Relaxed surfaces of SbMgCu (F-43m)

Miller indices refer to the conventional cell with roughly a = 6.2 Å. A slab's termination, or an adsorbate's site, needn't be the most stable one. Unless it was free, the lattice is the bulk crystal's, which may come from another functional.

A (110) slab (7 Cu, 7 Mg and 7 Sb atoms), relaxed in r2SCAN:
21
Lattice="4.3742 0 0 0 6.186 0 0 0 27.4426" pbc="T T F"
Sb 0 6.148 7.05
Mg 0 3.069 7.222
Cu 2.187 1.379 7.29
Sb 2.187 3.131 9.298
Mg 2.187 6.156 9.348
Cu 0 4.689 9.387
Sb 0 0.039 11.544
Cu 2.187 1.575 11.523
Mg 0 3.131 11.53
Mg 2.187 0.041 13.721
Sb 2.187 3.138 13.721
Cu 0 4.684 13.721
Sb 0 0.039 15.899
Cu 2.187 1.575 15.919
Mg 0 3.131 15.912
Sb 2.187 3.131 18.145
Cu 0 4.689 18.056
Mg 2.187 6.156 18.095
Cu 2.187 1.379 20.153
Mg 0 3.069 20.221
Sb 0 6.148 20.392

A (100) slab (10 Cu, 10 Mg and 10 Sb atoms), relaxed in r2SCAN:
30
Lattice="6.186 0 0 0 6.186 0 0 0 29.7851" pbc="T T F"
Cu 1.547 4.64 7.717
Sb 6.138 0.05 8.635
Sb 3.141 3.043 8.635
Mg 3.242 0.149 8.765
Mg 6.037 2.944 8.765
Cu 1.547 1.547 10.282
Cu 4.64 4.64 10.28
Sb 3.099 0.004 11.829
Mg 3.08 3.106 11.752
Sb 6.18 3.089 11.829
Mg 0.013 6.173 11.752
Cu 4.64 1.547 13.349
Cu 1.547 4.64 13.356
Sb 0.004 0 14.893
Mg 3.1 0 14.893
Sb 3.089 3.093 14.893
Mg 6.179 3.093 14.893
Cu 1.547 1.547 16.429
Cu 4.64 4.64 16.436
Mg 0.013 0.013 18.033
Mg 3.08 3.08 18.033
Sb 6.18 3.097 17.956
Sb 3.099 6.182 17.956
Cu 4.64 1.547 19.506
Cu 1.547 4.64 19.503
Mg 6.037 3.242 21.02
Mg 3.242 6.037 21.02
Sb 3.141 3.143 21.15
Sb 6.138 6.136 21.15
Cu 1.547 1.547 22.069

A (210) slab (20 Cu, 20 Mg and 20 Sb atoms), relaxed in r2SCAN with the first 22 atoms held:
60
Lattice="7.5763 0 0 -2.5254 11.2941 0 0 0 28.1524" pbc="T T F"
Sb 5.051 1.129 12.001
Mg 6.314 3.953 12.001
Sb 0 6.776 12.001
Mg 1.263 9.6 12.001
Cu 3.788 3.388 12.693
Cu -1.263 9.035 12.693
Mg 0 0 13.385
Sb 1.263 2.824 13.385
Mg 2.525 5.647 13.385
Sb 3.788 8.471 13.385
Cu 0 5.082 14.076
Cu 2.525 10.729 14.076
Mg 3.788 1.694 14.768
Sb 5.051 4.518 14.768
Mg -1.263 7.341 14.768
Sb 0 10.165 14.768
Cu 1.263 1.129 15.459
Cu 3.788 6.776 15.459
Sb 6.314 0.565 16.151
Mg 0 3.388 16.151
Sb 1.263 6.212 16.151
Mg 2.525 9.035 16.151
Cu 5.844 2.388 7.692
Sb 3.55 1.497 7.757
Sb -1.318 7.316 7.801
Mg 4.91 4.836 7.902
Mg 0.057 9.911 8.017
Cu 2.523 3.783 8.624
Cu 5.055 9.413 8.71
Sb 0.002 3.46 9.126
Mg 1.164 6.361 9.05
Sb 2.539 9.003 9.171
Mg 6.241 0.433 9.298
Cu -1.252 5.646 10.009
Cu 1.235 11.245 10.004
Mg 2.552 2.179 10.621
Sb 3.734 5.08 10.592
Sb -1.295 10.746 10.604
Mg 5.049 7.806 10.665
Cu -0.008 1.714 11.291
Cu 2.497 7.33 11.294
Cu 0.013 8.454 16.848
Cu 5.07 2.813 16.872
Mg 3.739 5.047 17.527
Mg -1.355 10.662 17.495
Sb 2.545 2.242 17.553
Sb 5.1 7.865 17.553
Cu 1.274 4.537 18.139
Cu 3.756 10.101 18.144
Mg 4.973 0.975 18.885
Sb 6.404 3.994 19.024
Sb 1.199 9.603 18.979
Mg 0.212 6.809 19.091
Cu 2.299 0.447 19.505
Cu 5.003 6.103 19.474
Mg 3.546 8.332 20.114
Mg 1.596 2.959 20.259
Sb 2.595 5.593 20.347
Sb 5.013 10.955 20.397
Cu 6.737 1.981 20.456

A (331) slab (10 Cu, 10 Mg and 10 Sb atoms), relaxed in r2SCAN with the first 12 atoms held:
30
Lattice="4.3742 0 0 2.1871 9.5333 0 0 0 27.8022" pbc="T T F"
Mg 4.374 4.014 11.418
Cu 2.187 2.509 11.772
Sb 4.374 1.004 12.127
Mg 2.187 7.526 12.837
Cu 4.374 6.021 13.191
Sb 2.187 4.516 13.546
Mg 2.187 1.505 14.256
Cu 0 0 14.611
Sb 4.374 8.028 14.965
Mg 4.374 5.018 15.675
Cu 2.187 3.512 16.03
Sb 4.374 2.007 16.385
Mg 4.374 2.834 7.471
Cu 2.186 1.313 7.751
Sb 2.186 9.452 7.777
Mg 2.187 6.58 8.366
Cu 4.374 5.033 8.938
Sb 2.187 3.579 9.237
Mg 2.187 0.413 10.082
Cu 2.187 8.501 10.368
Sb 4.374 6.999 10.661
Mg 2.188 8.685 17.304
Cu 4.375 7.101 17.39
Sb 2.187 5.583 17.715
Mg 2.188 2.118 18.583
Cu 4.375 0.755 19.439
Sb 4.374 8.811 19.463
Mg 4.375 5.866 19.77
Cu 2.189 4.261 19.96
Sb 4.376 3.081 20.699
